Relaxed surfaces of Sr3Al2P4 (C2/c)

Miller indices refer to the conventional cell with roughly a = 13.2 Å, b = 10.2 Å, c = 6.5 Å, beta = 90.4°. A slab's termination, or an adsorbate's site, needn't be the most stable one. Unless it was free, the lattice is the bulk crystal's, which may come from another functional.

A (101) slab (16 Al, 32 P and 24 Sr atoms), relaxed in r2SCAN:
72
Lattice="10.1827 0 0 0 14.922 0 0 0 25.7467" pbc="T T F"
Sr 3.797 5.752 8.044
Sr 1.294 13.213 8.044
Sr 9.072 3.398 8.149
P 6.853 5.554 8.06
Sr 6.202 10.859 8.149
P 8.421 13.015 8.06
P 0.778 5.892 8.215
P 4.313 13.353 8.215
P 0.777 1.144 8.398
P 4.314 8.605 8.398
Al 8.802 6.701 8.465
Al 6.472 14.162 8.465
Sr 3.748 1.273 9.171
Sr 1.343 8.734 9.171
Al 9.039 0.091 9.304
P 6.898 1.335 9.317
Al 6.235 7.552 9.304
P 8.376 8.796 9.317
Al 1.212 5.43 10.564
Al 3.879 12.891 10.564
P 3.266 4.105 10.728
P 1.826 11.566 10.728
Sr 6.427 4.103 10.858
Sr 8.847 11.564 10.858
P 9.326 4.473 11.216
P 5.948 11.934 11.216
Sr 0.883 1.996 11.292
Sr 4.209 9.457 11.292
P 5.868 6.985 11.594
P 9.406 14.446 11.594
P 1.791 7.326 11.967
P 3.3 14.787 11.967
Sr 8.793 7.337 12.13
Sr 6.481 14.798 12.13
Al 3.817 5.988 12.201
Al 1.275 13.449 12.201
Al 8.908 3.925 13.546
Al 6.366 11.386 13.546
Sr 3.702 2.576 13.616
Sr 1.39 10.037 13.616
P 6.882 2.587 13.779
P 8.392 10.048 13.779
P 0.777 2.929 14.152
P 4.315 10.39 14.152
Sr 9.3 0.456 14.454
P 4.235 5.441 14.531
Sr 5.974 7.917 14.454
P 0.857 12.902 14.531
Sr 1.335 5.811 14.888
Sr 3.756 13.272 14.888
P 8.357 5.809 15.019
P 6.917 13.27 15.019
Al 6.303 4.484 15.183
Al 8.971 11.945 15.183
P 3.284 1.118 16.43
Al 1.143 2.361 16.443
P 1.807 8.579 16.43
Al 3.948 9.822 16.443
Sr 6.434 1.179 16.576
Sr 8.84 8.64 16.576
P 9.406 1.309 17.349
Al 3.711 3.212 17.282
P 5.868 8.77 17.349
Al 1.381 10.673 17.282
P 5.869 4.021 17.532
P 9.405 11.482 17.532
Sr 3.98 6.515 17.598
Sr 1.111 13.976 17.598
Sr 8.889 4.161 17.703
P 1.762 4.359 17.687
Sr 6.385 11.622 17.703
P 3.329 11.82 17.687

A (100) slab (8 Al, 16 P and 12 Sr atoms), relaxed in r2SCAN:
36
Lattice="6.6826 0 0 0 10.1827 0 0 0 28.5988" pbc="T T F"
Sr 5.086 6.051 7.963
Sr 6.577 1.379 9.348
P 3.261 1.737 9.297
P 6.46 8.354 9.251
Sr 3.008 8.923 9.545
P 2.827 5.916 9.693
P 6.193 4.264 9.801
Al 3.862 3.813 10.317
Al 0.605 6.32 10.373
Al 2.937 1.27 11.612
Al 6.206 8.906 11.6
P 0.642 0.773 12.161
P 3.981 9.366 12.281
Sr 3.75 6.383 12.636
P 3.591 3.32 12.716
Sr 0.376 3.75 12.678
P 0.299 6.874 12.706
Sr 5.166 1.037 14.308
Sr 1.796 9.146 14.291
P 6.662 3.308 15.893
Sr 6.585 6.432 15.921
P 3.37 6.863 15.883
Sr 3.211 3.8 15.963
P 2.98 0.817 16.318
P 6.319 9.41 16.438
Al 0.755 1.276 16.999
Al 4.024 8.912 16.987
Al 6.356 3.862 18.225
Al 3.099 6.369 18.282
P 0.768 5.919 18.798
P 4.135 4.267 18.905
Sr 3.953 1.26 19.054
P 0.501 1.829 19.348
P 3.701 8.446 19.301
Sr 0.384 8.803 19.251
Sr 1.875 4.132 20.636

A (201) slab (24 Al, 48 P and 36 Sr atoms), relaxed in r2SCAN with the first 50 atoms held:
108
Lattice="10.7709 0 0 -1.1443 17.9465 0 0 0 29.339" pbc="T T F"
Al 9.229 2.249 11.976
Al 3.271 11.223 11.976
Sr 2.102 6.162 12.171
Sr 6.915 15.135 12.171
Sr 1.43 0.368 12.346
P 0.572 3.42 12.294
Sr 6.244 9.342 12.346
P 5.385 12.393 12.294
P 4.447 1.341 12.398
P 9.261 10.314 12.398
Sr 5.886 4.132 12.522
Sr -0.072 13.105 12.522
Al 9.455 7.905 12.717
Al 3.498 16.879 12.717
P 7.444 6.65 13.045
P 1.486 15.624 13.045
P 7.939 2.431 13.97
P 1.981 11.404 13.97
Al 5.928 1.176 14.299
Al -0.03 10.149 14.299
Sr 9.497 4.95 14.494
Sr 3.54 13.923 14.494
P 0.165 7.741 14.617
P 4.978 16.714 14.617
P 4.04 5.662 14.722
Sr 3.181 8.713 14.67
P 8.853 14.635 14.722
Sr 7.995 17.686 14.67
Sr 2.51 2.92 14.845
Sr 7.324 11.893 14.845
Al 6.154 6.832 15.04
Al 0.197 15.805 15.04
P 1.274 0.229 15.369
P 6.087 9.202 15.369
P 5.063 2.15 16.294
P 9.876 11.123 16.294
Al 4.996 4.52 16.622
Al 9.809 13.493 16.622
Sr 8.64 8.432 16.817
Sr 2.682 17.405 16.817
P 7.11 5.69 16.941
P 1.153 14.663 16.941
Sr 7.969 2.639 16.993
P 0.215 3.611 17.045
Sr 2.011 11.612 16.993
P 5.028 12.584 17.045
Sr 1.653 6.402 17.168
Sr 6.466 15.375 17.168
Al 0.409 1.203 17.363
Al 5.223 10.176 17.363
Sr -0.186 7.042 7.712
Sr 10.126 1.726 8.042
P 2.502 8.126 8
P 7.436 17.172 7.965
Sr 4.159 10.835 8.097
P 0.895 4.396 8.246
P 5.637 13.332 8.281
Al 2.639 5.896 8.583
Al 7.193 15.004 8.605
P 6.315 9.005 9.2
P 1.486 0.122 9.291
Al 4.294 7.938 9.722
Al 9.077 16.911 9.711
Sr 1.48 15.375 9.834
Sr 2.783 2.682 10.001
Sr 7.329 6.327 10.02
Sr 7.556 11.789 9.969
P 9.053 14.478 10.008
Sr 6.833 0.48 10.13
P 8.31 3.385 10.057
P 4.324 5.476 10.056
P 2.309 12.33 10.102
Al 4.424 13.552 10.338
Al 10.374 4.541 10.368
Sr 0.88 9.645 10.416
P 10.261 6.941 10.637
P 4.338 15.885 10.707
P 3.373 8.839 11.709
P 8.154 17.852 11.718
P 3.199 8.913 17.599
P 8.026 17.943 17.651
P 8.511 13.655 18.633
P 3.753 4.643 18.695
Sr 5.219 7.306 18.938
Al 1.703 3.418 18.966
Al 6.515 12.426 18.998
P 6.689 9.984 19.231
Sr -0.863 16.181 19.193
P 1.859 1.061 19.282
Sr 4.883 1.805 19.33
Sr 9.193 5.056 19.336
P -0.147 7.889 19.298
P 4.748 16.781 19.333
Sr 3.289 14.039 19.381
Sr 9.654 11.034 19.514
Al 1.941 9.205 19.584
Al 7.883 0.215 19.664
P 7.642 2.582 20.101
P 1.784 11.457 20.098
Al 1.152 6.706 20.746
Al 6.224 15.519 20.738
P 0.859 4.415 21.087
P 5.678 13.311 21.058
Sr 10.26 1.669 21.266
P 3.097 7.803 21.325
Sr 4.412 10.688 21.268
P 7.88 16.943 21.384
Sr 3.675 4.956 21.611

A (001) slab (16 Al, 32 P and 24 Sr atoms), relaxed in r2SCAN with the first 34 atoms held:
72
Lattice="8.3363 0 0 -4.1018 16.1259 0 0 0 28.7622" pbc="T T F"
P 3.934 2.019 12.184
Al -0.304 4.613 12.175
P -2.285 10.082 12.184
Al 1.814 12.676 12.175
Sr -0.085 8.046 12.427
Sr 2.032 16.109 12.427
P 1.872 5.591 12.551
P 3.989 13.654 12.551
P 0.022 2.3 12.87
P 2.139 10.363 12.87
Sr 4.096 7.908 12.995
Sr -2.123 15.971 12.995
Al 2.197 3.278 13.247
P 6.296 5.871 13.238
Al 4.315 11.341 13.247
P 0.077 13.934 13.238
Sr 5.698 3.131 14.381
Sr -0.521 11.194 14.381
P 2.896 3.249 15.524
Al 6.446 6.555 15.515
P 5.014 11.312 15.524
Al 0.227 14.618 15.515
Sr 1.486 5.894 15.768
Sr 3.603 13.957 15.768
P 5.827 0.347 15.892
P -0.392 8.41 15.892
P 4.291 7.457 16.211
P -1.928 15.52 16.211
Sr 0.297 1.911 16.335
Sr 2.414 9.974 16.335
Al 3.672 1.25 16.588
P -1.114 4.555 16.578
Al 5.79 9.313 16.588
P 1.003 12.618 16.578
Sr 5.597 3.099 7.674
P 2.979 3.348 8.674
P 4.988 11.397 8.735
P 5.96 0.552 9.214
Sr 3.805 13.979 9.217
Sr 1.616 6.033 9.266
P -0.289 8.467 9.352
Al 0.373 14.891 9.419
Al 6.539 6.801 9.481
Sr 2.461 10.12 9.593
P -1.064 4.58 9.743
P 4.373 7.526 9.723
P -1.784 15.648 9.703
Sr 0.498 2 9.82
Al 5.844 9.574 9.824
P 1.145 12.792 9.836
Al 3.742 1.479 9.895
Sr -1.68 12.663 10.877
Sr 4.478 4.698 11.043
Sr -1.728 12.777 17.722
Sr 4.573 4.628 17.886
P 3.809 1.918 18.907
Sr -0.225 7.805 18.947
Al 1.591 12.729 18.854
Al -0.585 4.554 18.964
P 1.751 5.484 19.006
P -2.377 10.06 19.039
Sr 6.005 0.023 19.144
P 3.859 13.592 19.08
Al 1.925 3.201 19.252
P -0.098 2.186 19.428
Al 4.037 11.323 19.372
P 1.977 10.302 19.523
Sr -2.254 15.9 19.489
Sr 4.013 7.703 19.558
P 6.21 5.902 20.042
P -0.031 13.865 20.101
Sr -0.406 11.249 21.068
